Relaxed surfaces of LaMn6Ge4Sn2 (P6/mmm)

Miller indices refer to the conventional cell with roughly a = 5.4 Å, c = 8.5 Å. A slab's termination, or an adsorbate's site, needn't be the most stable one. Unless it was free, the lattice is the bulk crystal's, which may come from another functional.

A (10-10) slab (16 Ge, 4 La, 24 Mn and 8 Sn atoms), relaxed in r2SCAN with the first 22 atoms held:
52
Lattice="5.5903 0 0 0 17.0369 0 0 0 23.9289" pbc="T T F"
Mn 1.398 1.994 10.293
Mn 4.193 1.994 10.293
Mn 1.398 6.524 10.293
Mn 4.193 6.524 10.293
Mn 1.398 10.513 10.293
Mn 4.193 10.513 10.293
Mn 1.398 15.043 10.293
Mn 4.193 15.043 10.293
Ge 0 0 11.078
Ge 0 8.518 11.078
Sn 0 4.259 11.163
Sn 0 12.778 11.163
La 2.795 0 12.766
Mn 0 1.972 12.766
Ge 2.795 2.962 12.766
Ge 2.795 5.556 12.766
Mn 0 6.546 12.766
La 2.795 8.518 12.766
Mn 0 10.491 12.766
Ge 2.795 11.481 12.766
Ge 2.795 14.075 12.766
Mn 0 15.064 12.766
La 0 0 7.807
Mn 2.795 2.212 7.813
Mn 2.795 6.306 7.813
La 0 8.518 7.807
Mn 2.795 10.731 7.813
Mn 2.795 14.825 7.813
Ge 0 2.979 7.963
Ge 0 5.539 7.963
Ge 0 11.498 7.963
Ge 0 14.058 7.963
Ge 2.795 0 9.269
Ge 2.795 8.518 9.269
Sn 2.795 4.259 9.578
Sn 2.795 12.778 9.578
Sn 0 4.259 14.557
Sn 0 12.778 14.557
Ge 0 0 14.654
Ge 0 8.518 14.654
Mn 1.463 1.991 15.126
Mn 4.127 1.991 15.126
Mn 1.463 6.527 15.126
Mn 4.127 6.527 15.126
Mn 1.463 10.51 15.126
Mn 4.127 10.51 15.126
Mn 1.463 15.046 15.126
Mn 4.127 15.046 15.126
Ge 2.795 0 15.988
Sn 2.795 4.259 16.039
Ge 2.795 8.518 15.988
Sn 2.795 12.778 16.039

A (10-10) slab (16 Ge, 4 La, 24 Mn and 8 Sn atoms), relaxed in r2SCAN with the first 26 atoms held:
52
Lattice="5.5903 0 0 0 17.0369 0 0 0 23.9289" pbc="T T F"
La 0 0 6.557
Mn 2.795 2.212 6.563
Mn 2.795 6.306 6.563
La 0 8.518 6.557
Mn 2.795 10.731 6.563
Mn 2.795 14.825 6.563
Ge 0 2.979 6.713
Ge 0 5.539 6.713
Ge 0 11.498 6.713
Ge 0 14.058 6.713
Ge 2.795 0 8.019
Ge 2.795 8.518 8.019
Sn 2.795 4.259 8.328
Sn 2.795 12.778 8.328
Mn 1.398 1.994 9.043
Mn 4.193 1.994 9.043
Mn 1.398 6.524 9.043
Mn 4.193 6.524 9.043
Mn 1.398 10.513 9.043
Mn 4.193 10.513 9.043
Mn 1.398 15.043 9.043
Mn 4.193 15.043 9.043
Ge 0 0 9.828
Ge 0 8.518 9.828
Sn 0 4.259 9.913
Sn 0 12.778 9.913
La 2.795 0 11.376
La 2.795 8.518 11.376
Mn 0 1.979 11.54
Mn 0 6.539 11.54
Mn 0 10.498 11.54
Mn 0 15.058 11.54
Ge 2.795 2.966 11.58
Ge 2.795 5.553 11.58
Ge 2.795 11.484 11.58
Ge 2.795 14.071 11.58
Sn 0 4.259 13.318
Sn 0 12.778 13.318
Ge 0 0 13.385
Ge 0 8.518 13.385
Mn 1.465 1.988 13.869
Mn 4.125 1.988 13.869
Mn 1.465 6.53 13.869
Mn 4.125 6.53 13.869
Mn 1.465 10.507 13.869
Mn 4.125 10.507 13.869
Mn 1.465 15.049 13.869
Mn 4.125 15.049 13.869
Ge 2.795 0 14.659
Ge 2.795 8.518 14.659
Sn 2.795 4.259 14.79
Sn 2.795 12.778 14.79

A (10-10) slab (16 Ge, 4 La, 24 Mn and 8 Sn atoms), relaxed in r2SCAN with the first 26 atoms held:
52
Lattice="5.5903 0 0 0 17.0369 0 0 0 23.9289" pbc="T T F"
Sn 2.795 4.259 6.64
Sn 2.795 12.778 6.64
Ge 2.795 0 6.691
Ge 2.795 8.518 6.691
Mn 1.463 1.991 7.553
Mn 4.127 1.991 7.553
Mn 1.463 6.527 7.553
Mn 4.127 6.527 7.553
Mn 1.463 10.51 7.553
Mn 4.127 10.51 7.553
Mn 1.463 15.046 7.553
Mn 4.127 15.046 7.553
Ge 0 0 8.025
Ge 0 8.518 8.025
Sn 0 4.259 8.122
Sn 0 12.778 8.122
La 2.795 0 9.913
Mn 0 1.972 9.913
Ge 2.795 2.962 9.913
Ge 2.795 5.556 9.913
Mn 0 6.546 9.913
La 2.795 8.518 9.913
Mn 0 10.491 9.913
Ge 2.795 11.481 9.913
Ge 2.795 14.075 9.913
Mn 0 15.064 9.913
Ge 0 0 11.545
Sn 0 4.259 11.549
Ge 0 8.518 11.545
Sn 0 12.778 11.549
Mn 1.394 1.925 12.409
Mn 4.196 1.925 12.409
Mn 1.394 6.593 12.409
Mn 4.196 6.593 12.409
Mn 1.394 10.443 12.409
Mn 4.196 10.443 12.409
Mn 1.394 15.112 12.409
Mn 4.196 15.112 12.409
Sn 2.795 4.259 13.04
Sn 2.795 12.778 13.04
Ge 2.795 0 13.476
Ge 2.795 8.518 13.476
Ge 0 2.981 14.726
Ge 0 5.538 14.726
Ge 0 11.499 14.726
Ge 0 14.056 14.726
La 0 0 14.894
Mn 2.795 2.257 14.86
Mn 2.795 6.261 14.86
La 0 8.518 14.894
Mn 2.795 10.775 14.86
Mn 2.795 14.78 14.86

A (10-10) slab with N added as an adsorbate (32 Ge, 8 La, 48 Mn, 1 N and 16 Sn atoms, net moment 0.3 μB), relaxed in r2SCAN with the first 52 atoms held:
105
Lattice="11.1806 0 0 0 17.0369 0 0 0 23.9289" pbc="T T F"
Sn 2.795 4.259 6.64
Sn 8.385 4.259 6.64
Sn 2.795 12.778 6.64
Sn 8.385 12.778 6.64
Ge 2.795 0 6.691
Ge 8.385 0 6.691
Ge 2.795 8.518 6.691
Ge 8.385 8.518 6.691
Mn 1.463 1.991 7.553
Mn 4.127 1.991 7.553
Mn 7.053 1.991 7.553
Mn 9.717 1.991 7.553
Mn 1.463 6.527 7.553
Mn 4.127 6.527 7.553
Mn 7.053 6.527 7.553
Mn 9.717 6.527 7.553
Mn 1.463 10.51 7.553
Mn 4.127 10.51 7.553
Mn 7.053 10.51 7.553
Mn 9.717 10.51 7.553
Mn 1.463 15.046 7.553
Mn 4.127 15.046 7.553
Mn 7.053 15.046 7.553
Mn 9.717 15.046 7.553
Ge 0 0 8.025
Ge 5.59 0 8.025
Ge 0 8.518 8.025
Ge 5.59 8.518 8.025
Sn 0 4.259 8.122
Sn 5.59 4.259 8.122
Sn 0 12.778 8.122
Sn 5.59 12.778 8.122
La 2.795 0 9.913
La 8.385 0 9.913
Mn 0 1.972 9.913
Mn 5.59 1.972 9.913
Ge 2.795 2.962 9.913
Ge 8.385 2.962 9.913
Ge 2.795 5.556 9.913
Ge 8.385 5.556 9.913
Mn 0 6.546 9.913
Mn 5.59 6.546 9.913
La 2.795 8.518 9.913
La 8.385 8.518 9.913
Mn 0 10.491 9.913
Mn 5.59 10.491 9.913
Ge 2.795 11.481 9.913
Ge 8.385 11.481 9.913
Ge 2.795 14.075 9.913
Ge 8.385 14.075 9.913
Mn 0 15.064 9.913
Mn 5.59 15.064 9.913
Ge 5.59 0.003 11.54
Sn 5.596 4.245 11.539
Sn 0.004 4.26 11.549
Ge 5.568 8.508 11.549
Sn 5.565 12.782 11.522
Ge 11.178 17.033 11.549
Ge 0.019 8.545 11.595
Sn 0.027 12.742 11.585
Mn 9.723 10.449 12.34
Mn 1.396 1.924 12.399
Mn 4.19 1.912 12.409
Mn 6.983 1.92 12.407
Mn 9.785 1.926 12.403
Mn 4.207 6.531 12.361
Mn 1.396 6.59 12.403
Mn 6.995 6.588 12.391
Mn 9.792 6.595 12.414
Mn 6.957 10.433 12.38
Mn 4.17 10.456 12.387
Mn 1.39 15.099 12.404
Mn 4.197 15.128 12.412
Mn 6.978 15.121 12.401
Mn 9.79 15.095 12.421
Mn 1.311 10.428 12.778
Sn 2.791 4.25 13.04
Sn 8.388 4.256 13.02
Sn 2.837 12.796 13.04
Sn 8.33 12.779 13.002
Ge 2.871 8.443 13.36
Ge 8.385 0.004 13.475
Ge 8.395 8.515 13.452
Ge 2.782 17.032 13.487
Ge 0.009 2.999 14.713
Ge 5.589 2.967 14.72
Ge 5.583 5.513 14.699
Ge 11.17 5.543 14.701
Ge 5.638 11.487 14.728
Ge 10.729 11.667 14.715
Ge 5.589 14.045 14.73
N 1.117 10.597 14.82
Mn 8.249 10.746 14.823
Ge 11.167 14.142 14.768
La 11.174 0.045 14.907
Mn 2.801 2.256 14.863
Mn 8.371 2.267 14.855
Mn 2.796 6.249 14.855
Mn 8.393 6.24 14.858
La 5.611 8.482 14.877
Mn 3.043 10.773 14.899
Mn 2.774 14.78 14.865
Mn 8.383 14.78 14.852
La 5.589 17.028 14.895
La 0.025 8.561 14.989

A (10-10) slab with O added as an adsorbate (32 Ge, 8 La, 48 Mn, 1 O and 16 Sn atoms, net moment 0.1 μB), relaxed in r2SCAN with the first 52 atoms held:
105
Lattice="11.1806 0 0 0 17.0369 0 0 0 23.9289" pbc="T T F"
Sn 2.795 4.259 6.64
Sn 8.385 4.259 6.64
Sn 2.795 12.778 6.64
Sn 8.385 12.778 6.64
Ge 2.795 0 6.691
Ge 8.385 0 6.691
Ge 2.795 8.518 6.691
Ge 8.385 8.518 6.691
Mn 1.463 1.991 7.553
Mn 4.127 1.991 7.553
Mn 7.053 1.991 7.553
Mn 9.717 1.991 7.553
Mn 1.463 6.527 7.553
Mn 4.127 6.527 7.553
Mn 7.053 6.527 7.553
Mn 9.717 6.527 7.553
Mn 1.463 10.51 7.553
Mn 4.127 10.51 7.553
Mn 7.053 10.51 7.553
Mn 9.717 10.51 7.553
Mn 1.463 15.046 7.553
Mn 4.127 15.046 7.553
Mn 7.053 15.046 7.553
Mn 9.717 15.046 7.553
Ge 0 0 8.025
Ge 5.59 0 8.025
Ge 0 8.518 8.025
Ge 5.59 8.518 8.025
Sn 0 4.259 8.122
Sn 5.59 4.259 8.122
Sn 0 12.778 8.122
Sn 5.59 12.778 8.122
La 2.795 0 9.913
La 8.385 0 9.913
Mn 0 1.972 9.913
Mn 5.59 1.972 9.913
Ge 2.795 2.962 9.913
Ge 8.385 2.962 9.913
Ge 2.795 5.556 9.913
Ge 8.385 5.556 9.913
Mn 0 6.546 9.913
Mn 5.59 6.546 9.913
La 2.795 8.518 9.913
La 8.385 8.518 9.913
Mn 0 10.491 9.913
Mn 5.59 10.491 9.913
Ge 2.795 11.481 9.913
Ge 8.385 11.481 9.913
Ge 2.795 14.075 9.913
Ge 8.385 14.075 9.913
Mn 0 15.064 9.913
Mn 5.59 15.064 9.913
Ge 5.592 -0.001 11.545
Sn 5.552 4.255 11.541
Ge 5.585 8.51 11.549
Sn 5.6 12.777 11.546
Ge 0.004 0.004 11.561
Sn 11.172 4.253 11.56
Ge 11.173 8.518 11.551
Sn 0.002 12.779 11.551
Mn 1.445 1.924 12.295
Mn 6.998 1.922 12.372
Mn 1.394 6.6 12.402
Mn 4.191 6.582 12.437
Mn 6.98 6.595 12.416
Mn 1.396 10.445 12.407
Mn 4.198 10.441 12.403
Mn 6.986 10.438 12.405
Mn 9.784 10.448 12.407
Mn 1.397 15.11 12.407
Mn 4.2 15.1 12.387
Mn 6.996 15.115 12.414
Mn 9.796 15.122 12.424
Mn 4.214 1.932 12.452
Mn 9.815 1.924 12.463
Mn 9.798 6.586 12.455
Sn 8.341 4.259 13.009
Sn 2.798 12.776 13.026
Sn 8.387 12.78 13.033
Sn 2.754 4.252 13.063
Ge 2.81 17.024 13.424
Ge 8.399 0.01 13.485
Ge 2.793 8.523 13.49
Ge 8.385 8.522 13.49
Ge 5.581 2.97 14.746
Ge 5.593 5.529 14.748
Ge 0.014 11.548 14.72
Ge 5.599 11.494 14.73
Ge 5.602 14.045 14.718
Ge 0.005 14.109 14.709
Ge 10.775 3.158 14.773
Ge 0.02 5.632 14.812
Mn 2.802 14.774 14.848
Mn 2.842 2.226 14.894
Mn 8.244 2.254 14.863
Mn 8.392 6.249 14.873
Mn 2.781 6.265 14.866
La 5.591 8.515 14.904
La 0 8.58 14.908
Mn 2.82 10.791 14.862
Mn 8.371 10.787 14.861
Mn 8.419 14.78 14.863
La 5.602 17.018 14.884
La 0.081 0.123 14.98
O 1.021 2.123 15.616

A (10-10) slab (32 Ge, 8 La, 48 Mn and 16 Sn atoms), relaxed in r2SCAN with the first 52 atoms held:
104
Lattice="11.1806 0 0 0 17.0369 0 0 0 23.9289" pbc="T T F"
Sn 2.795 4.259 6.64
Sn 8.385 4.259 6.64
Sn 2.795 12.778 6.64
Sn 8.385 12.778 6.64
Ge 2.795 0 6.691
Ge 8.385 0 6.691
Ge 2.795 8.518 6.691
Ge 8.385 8.518 6.691
Mn 1.463 1.991 7.553
Mn 4.127 1.991 7.553
Mn 7.053 1.991 7.553
Mn 9.717 1.991 7.553
Mn 1.463 6.527 7.553
Mn 4.127 6.527 7.553
Mn 7.053 6.527 7.553
Mn 9.717 6.527 7.553
Mn 1.463 10.51 7.553
Mn 4.127 10.51 7.553
Mn 7.053 10.51 7.553
Mn 9.717 10.51 7.553
Mn 1.463 15.046 7.553
Mn 4.127 15.046 7.553
Mn 7.053 15.046 7.553
Mn 9.717 15.046 7.553
Ge 0 0 8.025
Ge 5.59 0 8.025
Ge 0 8.518 8.025
Ge 5.59 8.518 8.025
Sn 0 4.259 8.122
Sn 5.59 4.259 8.122
Sn 0 12.778 8.122
Sn 5.59 12.778 8.122
La 2.795 0 9.913
La 8.385 0 9.913
Mn 0 1.972 9.913
Mn 5.59 1.972 9.913
Ge 2.795 2.962 9.913
Ge 8.385 2.962 9.913
Ge 2.795 5.556 9.913
Ge 8.385 5.556 9.913
Mn 0 6.546 9.913
Mn 5.59 6.546 9.913
La 2.795 8.518 9.913
La 8.385 8.518 9.913
Mn 0 10.491 9.913
Mn 5.59 10.491 9.913
Ge 2.795 11.481 9.913
Ge 8.385 11.481 9.913
Ge 2.795 14.075 9.913
Ge 8.385 14.075 9.913
Mn 0 15.064 9.913
Mn 5.59 15.064 9.913
Ge 0.001 0 11.549
Ge 5.592 -0.001 11.548
Ge 0.001 8.519 11.546
Ge 5.591 8.518 11.547
Sn 0 12.777 11.549
Sn 0.006 4.258 11.553
Sn 5.593 4.262 11.551
Sn 5.59 12.779 11.552
Mn 1.391 1.924 12.429
Mn 4.195 1.925 12.402
Mn 6.985 1.927 12.407
Mn 9.785 1.924 12.401
Mn 1.393 6.595 12.413
Mn 4.195 6.596 12.412
Mn 6.985 6.592 12.415
Mn 9.786 6.595 12.407
Mn 1.394 10.444 12.412
Mn 4.195 10.443 12.409
Mn 6.983 10.443 12.409
Mn 9.786 10.443 12.41
Mn 1.394 15.113 12.41
Mn 4.196 15.112 12.409
Mn 6.983 15.11 12.415
Mn 9.785 15.111 12.405
Sn 2.797 4.261 13.032
Sn 8.399 4.256 13.04
Sn 2.794 12.778 13.034
Sn 8.386 12.777 13.034
Ge 2.799 -0.001 13.484
Ge 8.385 -0.001 13.475
Ge 2.794 8.519 13.483
Ge 8.385 8.52 13.482
Ge 5.587 2.98 14.731
Ge 11.162 2.984 14.712
Ge 5.586 5.537 14.729
Ge 11.173 5.54 14.725
Ge 5.59 11.5 14.726
Ge 11.178 11.501 14.726
Ge 5.588 14.055 14.722
Ge 11.177 14.056 14.727
La 5.592 -0.001 14.9
La 11.175 0 14.895
Mn 2.812 2.263 14.86
Mn 8.368 2.256 14.862
Mn 2.793 6.258 14.862
Mn 8.381 6.259 14.862
La 5.589 8.52 14.899
La 11.178 8.521 14.9
Mn 2.797 10.781 14.863
Mn 8.382 10.781 14.863
Mn 2.79 14.776 14.862
Mn 8.392 14.776 14.863
